Relaxed point defects in Mg2Si (Fm-3m)

Each is one defect in a periodic cell, named by the atoms that it adds and removes. Nearby atoms may have rearranged, and its site needn't be the most stable one. Unless it was free, the lattice is the bulk crystal's, which may come from another functional.

One interstitial K atom (KMg72Si36, charge +1), relaxed in r2SCAN:
109
Lattice="0 -6.3377 12.6755 12.6755 0 6.3377 -6.3377 12.6755 0" pbc="T T T"
Mg 1.587 1.588 1.587
Mg -1.588 4.745 1.583
Mg -1.583 7.925 1.616
Mg -4.755 11.097 1.617
Si 3.17 0.006 3.171
Si 0.003 3.167 3.167
Si -3.168 6.338 3.168
Si 3.168 6.336 3.17
Si 0.001 9.51 3.175
Mg 1.599 -1.596 4.743
Mg -1.582 1.579 4.719
Mg 1.592 1.591 4.748
Mg 1.588 4.749 4.748
Mg 4.75 4.748 4.749
Mg -1.58 4.756 4.723
Mg 1.595 7.939 4.743
Mg 4.754 1.582 4.754
Mg 7.917 1.578 4.755
Mg -4.749 7.931 4.755
Mg -1.589 7.929 4.755
Mg 4.721 7.919 4.756
Mg -1.582 11.099 4.761
Mg 1.576 11.091 4.759
Si 0.033 -0.033 6.305
Si 6.338 0 6.337
Si 3.171 3.169 6.332
Si 9.504 3.164 6.338
Si 0.032 6.372 6.305
Si -3.166 9.513 6.337
Si 3.167 9.507 6.343
Si 12.643 0.034 6.37
Si 6.306 6.305 6.369
Mg -1.471 1.475 7.811
Mg -1.474 4.864 7.81
Mg 1.594 -1.58 7.927
Mg 4.759 -1.578 7.92
Mg 7.921 -1.581 7.92
Mg 1.618 1.584 7.917
Mg 4.762 1.585 7.916
Mg 7.92 1.577 7.913
Mg 11.077 1.597 7.931
Mg 4.743 4.737 7.932
Mg 7.928 4.747 7.92
Mg 1.618 4.758 7.918
Mg 1.588 7.928 7.926
Mg 4.75 7.928 7.927
Mg -4.752 7.953 7.922
Mg -1.578 7.959 7.923
Mg 4.746 11.085 7.926
Mg 7.918 7.921 7.953
Si 0 -3.168 9.506
Si 6.345 -3.164 9.504
Si 3.174 0.001 9.503
Si 9.506 -0.005 9.503
K -3.169 3.168 9.506
Si 0.004 3.17 9.505
Si 6.337 3.166 9.5
Si -3.167 6.344 9.507
Si 3.171 6.34 9.505
Si 6.335 9.509 9.509
Mg 1.585 -4.72 11.096
Mg -1.585 -1.615 11.091
Mg 1.59 -1.585 11.087
Mg 4.743 -1.591 11.076
Mg 7.925 -1.591 11.082
Mg 11.088 -1.587 11.087
Mg 1.617 1.586 11.09
Mg 4.755 1.587 11.082
Mg 7.924 1.582 11.056
Mg 1.614 4.756 11.091
Mg 4.756 4.752 11.084
Mg 7.921 4.75 11.058
Mg 1.59 7.929 11.088
Mg 4.739 7.934 11.077
Mg -1.581 7.955 11.093
Mg -1.475 1.472 11.2
Mg -4.866 4.864 11.201
Mg -1.473 4.867 11.203
Si 6.305 -0.034 12.642
Si 6.307 6.371 12.643
Si 3.169 -3.165 12.678
Si 9.506 -3.172 12.672
Si 0.032 -0.032 12.708
Si -3.17 3.171 12.68
Si 3.169 3.169 12.675
Si 9.508 3.166 12.67
Si 0.033 6.373 12.709
Mg 7.811 1.471 14.147
Mg 7.814 4.866 14.15
Mg 4.75 -4.746 14.268
Mg 7.932 -4.746 14.274
Mg 1.599 -1.596 14.274
Mg 4.747 -1.59 14.262
Mg 7.919 -1.616 14.257
Mg 11.091 -1.617 14.255
Mg 1.583 1.586 14.266
Mg 4.724 1.583 14.259
Mg -1.586 4.757 14.293
Mg 1.583 4.752 14.268
Mg 4.721 4.753 14.26
Mg 4.748 7.923 14.263
Si 6.331 -3.174 15.846
Si 9.505 -0.006 15.844
Si 6.334 3.17 15.845
Si 3.164 6.338 15.847
Mg 11.082 -4.757 17.424
Mg 7.916 -1.62 17.427
Mg 4.72 4.755 17.433
Mg 7.814 1.476 17.543
